Relaxed surfaces of ScAgF6 (Fm-3m)

Miller indices refer to the conventional cell with roughly a = 8.1 Å. A slab's termination, or an adsorbate's site, needn't be the most stable one. Unless it was free, the lattice is the bulk crystal's, which may come from another functional.

A (100) slab (6 Ag, 36 F and 6 Sc atoms, net moment 0.3 μB), relaxed in r2SCAN with the first 20 atoms held:
48
Lattice="5.7458 0 0 0 11.4916 0 0 0 27.0433" pbc="T T F"
F 0 0 11.467
F 2.873 2.873 11.513
F 0 5.746 11.467
F 2.873 8.619 11.513
Ag 0 0 13.522
F 1.453 1.453 13.522
F 4.293 1.453 13.522
Sc 2.873 2.873 13.522
F 1.453 4.293 13.522
F 4.293 4.293 13.522
Ag 0 5.746 13.522
F 1.453 7.198 13.522
F 4.293 7.198 13.522
Sc 2.873 8.619 13.522
F 1.453 10.039 13.522
F 4.293 10.039 13.522
F 2.873 2.873 15.53
F 2.873 8.619 15.53
F 0 0 15.576
F 0 5.746 15.576
F 0 0.001 7.559
F 0 5.747 7.559
F 1.488 1.491 9.292
F 4.257 1.491 9.292
Ag 2.873 2.875 9.32
F 1.489 4.26 9.293
F 4.257 4.26 9.293
F 1.488 7.237 9.292
F 4.257 7.237 9.292
Ag 2.873 8.621 9.32
F 1.489 10.005 9.293
F 4.257 10.005 9.293
Sc 0 0.002 9.391
Sc 0 5.748 9.391
F 1.489 1.486 17.75
F 4.257 1.486 17.75
Ag 2.873 2.871 17.724
Sc 0 5.744 17.653
F 1.489 7.232 17.75
F 4.257 7.232 17.75
Ag 2.873 8.617 17.724
Sc 0 11.489 17.653
F 1.488 4.255 17.751
F 4.257 4.255 17.751
F 1.488 10.001 17.751
F 4.257 10.001 17.751
F 0 5.745 19.485
F 0 11.49 19.485

A (100) slab (6 Ag, 36 F and 6 Sc atoms), relaxed in r2SCAN with the first 16 atoms held:
48
Lattice="5.7458 0 0 0 11.4916 0 0 0 25.08" pbc="T T F"
Ag 0 0 11.513
F 1.453 1.453 11.513
F 4.293 1.453 11.513
Sc 2.873 2.873 11.513
F 1.453 4.293 11.513
F 4.293 4.293 11.513
Ag 0 5.746 11.513
F 1.453 7.198 11.513
F 4.293 7.198 11.513
Sc 2.873 8.619 11.513
F 1.453 10.039 11.513
F 4.293 10.039 11.513
F 2.873 2.873 13.522
F 2.873 8.619 13.522
F 0 0 13.567
F 0 5.746 13.567
F 1.38 4.372 7.047
F 4.366 4.372 7.047
F 1.38 10.118 7.047
F 4.366 10.118 7.047
F 1.38 1.385 7.05
F 4.366 1.385 7.05
F 1.38 7.131 7.05
F 4.366 7.131 7.05
Ag 2.873 2.879 7.245
Ag 2.873 8.624 7.245
Sc 0 0.005 7.485
Sc 0 5.751 7.485
F 0 0.001 9.391
F 0 5.747 9.391
F 2.873 2.874 9.573
F 2.873 8.62 9.573
F 1.449 1.451 15.42
F 4.296 1.451 15.42
F 1.449 4.298 15.416
F 4.297 4.298 15.416
F 1.449 7.197 15.42
F 4.296 7.197 15.42
F 1.449 10.044 15.416
F 4.297 10.044 15.416
Ag 2.873 2.875 15.469
Ag 2.873 8.621 15.469
Sc 0 0.002 15.681
Sc 0 5.747 15.681
F 2.873 2.877 17.309
F 2.873 8.623 17.309
F 0 5.744 17.494
F 0 11.49 17.494

A (311) slab (12 Ag, 72 F and 12 Sc atoms, net moment 4 μB), relaxed in r2SCAN with the first 42 atoms held:
96
Lattice="9.9521 0 0 -3.3174 11.0024 0 0 0 29.6002" pbc="T T F"
Sc 0 3.001 11.744
Sc -1.659 8.502 11.744
F 1.64 2.012 12.35
F 0.82 4.731 12.35
F 5.796 4.748 12.377
F -0.019 7.513 12.35
F -0.839 10.233 12.35
F 4.137 10.249 12.377
Ag 3.317 1 12.969
Ag 1.659 6.501 12.969
F -0.82 2.753 13.561
F 4.156 2.77 13.589
F 3.336 5.49 13.589
F -2.479 8.255 13.561
F 2.497 8.271 13.589
F 1.677 10.991 13.589
Sc 4.976 4.501 14.194
Sc 3.317 10.002 14.194
F 2.479 0.747 14.827
F 7.455 0.731 14.8
F 6.616 3.512 14.8
F 0.82 6.249 14.827
F 5.796 6.232 14.8
F 4.957 9.013 14.8
Ag 8.293 2.501 15.419
Ag 6.635 8.002 15.419
F 0.019 1.489 16.039
F -0.82 4.271 16.039
F 4.156 4.254 16.011
F -1.64 6.99 16.039
F -2.479 9.772 16.039
F 2.497 9.755 16.011
Sc 1.659 0.5 16.644
Sc 0 6.001 16.644
F 2.479 2.231 17.25
F 7.455 2.248 17.278
F 1.64 5.012 17.25
F 0.82 7.732 17.25
F 5.796 7.749 17.278
F -0.019 10.513 17.25
Ag 3.317 4.001 17.869
Ag 1.659 9.502 17.869
F 4.719 6.665 7.789
F 1.019 10.533 7.85
F -0.252 6.88 8.118
F 2.272 7.665 8.384
F 4.469 2.462 8.615
F 2.686 4.78 8.705
F 7.293 4.518 8.883
F 5.756 10.452 8.93
Ag 0.569 8.226 9.098
Ag 2.653 2.917 9.154
Sc 4.728 0.471 9.4
F 2.563 1.018 9.442
Sc 3.768 6.62 9.353
F 6.667 0.37 9.743
F 0.875 3.224 9.824
F -1.12 8.881 9.772
F 4.82 4.938 10.02
F 4.545 8.081 10.31
F 1.36 9.615 10.282
Ag 6.649 4.686 10.612
Ag 4.96 10.364 10.584
F 8.933 1.575 11.031
F 2.35 6.584 10.994
F 7.436 6.931 11.095
F 4.37 1.36 11.22
F 8.435 4.307 11.279
F 6.701 9.736 11.367
F 5.188 3.157 17.991
F -0.793 5.717 18.379
F 3.208 8.273 18.366
F 6.037 0.137 18.476
F 1.393 0.601 18.738
F 4.09 5.706 18.748
F 5.369 9.672 18.913
Sc 6.379 1.999 19.007
Sc 4.909 7.512 19.092
F 6.623 6.417 19.548
F 2.401 3.505 19.628
F 0.879 8.92 19.712
F 8.118 1.184 19.916
F 4.605 1.767 20.028
F 6.931 3.65 20.057
Ag 6.212 10.833 20.168
Ag 7.993 5.295 20.346
Sc 2.569 1.692 20.503
F -2.483 9.355 20.589
F -1.032 6.931 20.938
F 4.743 7.991 20.873
F -0.651 4.247 21.129
Sc -0.514 8.879 21.132
F -0.302 10.841 21.054
F 0.564 1.076 21.241
F 2.606 2.433 22.161
F 0.024 8.694 22.85

A (210) slab (12 Ag, 72 F and 12 Sc atoms), relaxed in r2SCAN with the first 36 atoms held:
96
Lattice="9.9521 0 0 3.3174 14.8356 0 0 0 27.5783" pbc="T T F"
F 4.995 2.234 11.982
F 3.299 5.926 11.962
F 11.629 9.651 11.982
F 9.934 13.344 11.962
F 2.479 1.109 12.901
F 7.455 1.133 12.881
Sc 6.635 2.967 12.881
F 5.815 4.801 12.881
F 10.791 4.826 12.86
Ag 4.976 6.676 12.881
F 9.113 8.526 12.901
F 4.137 8.551 12.881
Sc 3.317 10.385 12.881
F 7.473 12.244 12.86
F 12.449 12.219 12.881
Ag 11.611 14.094 12.881
F 0.019 0.008 13.799
F 8.275 3.701 13.779
F 6.653 7.426 13.799
F 4.957 11.118 13.779
Sc 1.659 0.742 14.698
F 0.839 2.576 14.698
F 5.815 2.6 14.677
Ag 9.952 4.451 14.698
F 4.137 6.301 14.718
F 9.113 6.326 14.698
Sc 8.293 8.16 14.698
F 2.497 10.018 14.677
F 7.473 9.993 14.698
Ag 6.635 11.869 14.698
F 5.796 13.744 14.698
F 10.772 13.719 14.718
F 3.299 1.475 15.596
F 1.677 5.201 15.616
F 9.934 8.893 15.596
F 8.312 12.619 15.616
F 7.164 7.266 7.986
F 3.849 14.682 7.984
F 8.6 1.81 8.749
F 5.281 9.229 8.75
F 2.734 5.833 9.365
F 9.369 13.249 9.363
Sc 9.899 0.686 9.513
F 10.341 4.718 9.523
Sc 6.58 8.106 9.514
F 7.022 12.14 9.522
F 7.736 5.353 9.653
F 4.417 12.775 9.652
F 2.071 0.946 9.785
F 8.705 8.364 9.786
Ag 8.745 3.861 10.166
Ag 5.426 11.283 10.166
F 9.911 2.418 10.84
F 2.771 3.399 10.783
F 6.592 9.84 10.84
F 9.404 10.817 10.784
Ag 3.484 1.59 10.921
F 7.141 3.074 10.9
Sc 1.836 5.314 10.864
Ag 10.118 9.008 10.921
F 3.823 10.496 10.9
Sc 8.471 12.732 10.863
F 5.807 7.022 10.994
F 10.815 7.179 11.005
F 12.441 14.438 10.994
F 7.498 14.597 11.007
F 4.113 3.948 16.571
F 9.122 4.107 16.585
F 10.748 11.366 16.573
F 5.804 11.523 16.584
F 1.152 0.635 16.679
F 8.334 1.291 16.738
Ag 4.81 2.119 16.658
Sc 3.14 5.812 16.715
F 7.788 8.048 16.679
F 5.019 8.704 16.738
Ag 11.445 9.537 16.657
Sc 9.775 13.23 16.715
F 5.522 0.31 16.796
F 2.207 7.728 16.794
Ag 6.184 7.262 17.413
Ag 12.818 14.684 17.413
F 6.222 2.763 17.793
F 2.906 10.181 17.792
F 7.194 5.77 17.926
F 3.874 13.192 17.926
Sc 8.347 3.023 18.065
F 4.589 6.405 18.056
Sc 5.031 10.439 18.064
F 11.222 13.826 18.055
F 2.242 5.295 18.215
F 8.876 12.712 18.213
F 9.646 1.899 18.83
F 6.33 9.316 18.829
F 7.762 3.862 19.594
F 4.446 11.279 19.592

A (111) slab (8 Ag, 48 F and 8 Sc atoms, net moment 4 μB), relaxed in r2SCAN with the first 38 atoms held:
64
Lattice="5.7458 0 0 0 9.9521 0 0 0 33.6658" pbc="T T F"
F 1.42 0.82 12.141
F 4.325 0.82 12.141
F 2.873 3.336 12.141
F 1.453 5.796 12.141
F 4.293 5.796 12.141
F 0 8.312 12.141
Sc 0 0 13.301
Sc 2.873 4.976 13.301
F 0 1.64 14.461
F 1.453 4.156 14.461
F 4.293 4.156 14.461
F 2.873 6.616 14.461
F 1.42 9.132 14.461
F 4.325 9.132 14.461
Ag 0 3.317 15.647
Ag 2.873 8.293 15.647
F 2.873 0.019 16.833
F 1.453 2.479 16.833
F 4.293 2.479 16.833
F 0 4.995 16.833
F 1.42 7.455 16.833
F 4.325 7.455 16.833
Sc 2.873 1.659 17.993
Sc 0 6.635 17.993
F 1.453 0.839 19.152
F 4.293 0.839 19.152
F 2.873 3.299 19.152
F 1.42 5.815 19.152
F 4.325 5.815 19.152
F 0 8.275 19.152
Ag 0 0 20.338
Ag 2.873 4.976 20.338
F 0 1.677 21.524
F 1.42 4.137 21.524
F 4.325 4.137 21.524
F 2.873 6.653 21.524
F 1.453 9.113 21.524
F 4.293 9.113 21.524
F 2.884 8.268 6.968
F 0.156 3.795 7.056
F 5.739 1.106 8.399
Sc 5.707 2.967 8.682
Sc 2.866 8.371 8.768
F 2.825 0.188 9.569
F 1.402 7.428 9.647
F 3.986 2.852 9.704
F 5.689 4.975 9.656
F 4.346 7.477 9.667
F 1.403 2.817 10.058
Ag 5.742 6.574 10.924
Ag 2.849 1.716 10.962
Sc 0.04 3.229 22.745
Sc 2.849 8.353 22.666
F 2.78 0.09 23.683
F 4.145 2.595 23.723
F 1.195 2.334 23.92
F 1.453 7.481 23.901
F 0.638 4.828 24.03
Ag 5.493 6.512 24.035
F 4.464 8.141 24.001
F 3.863 5.604 24.093
Ag 3.228 1.467 25.082
F 2.42 0.368 26.358
F 3.702 2.703 26.397
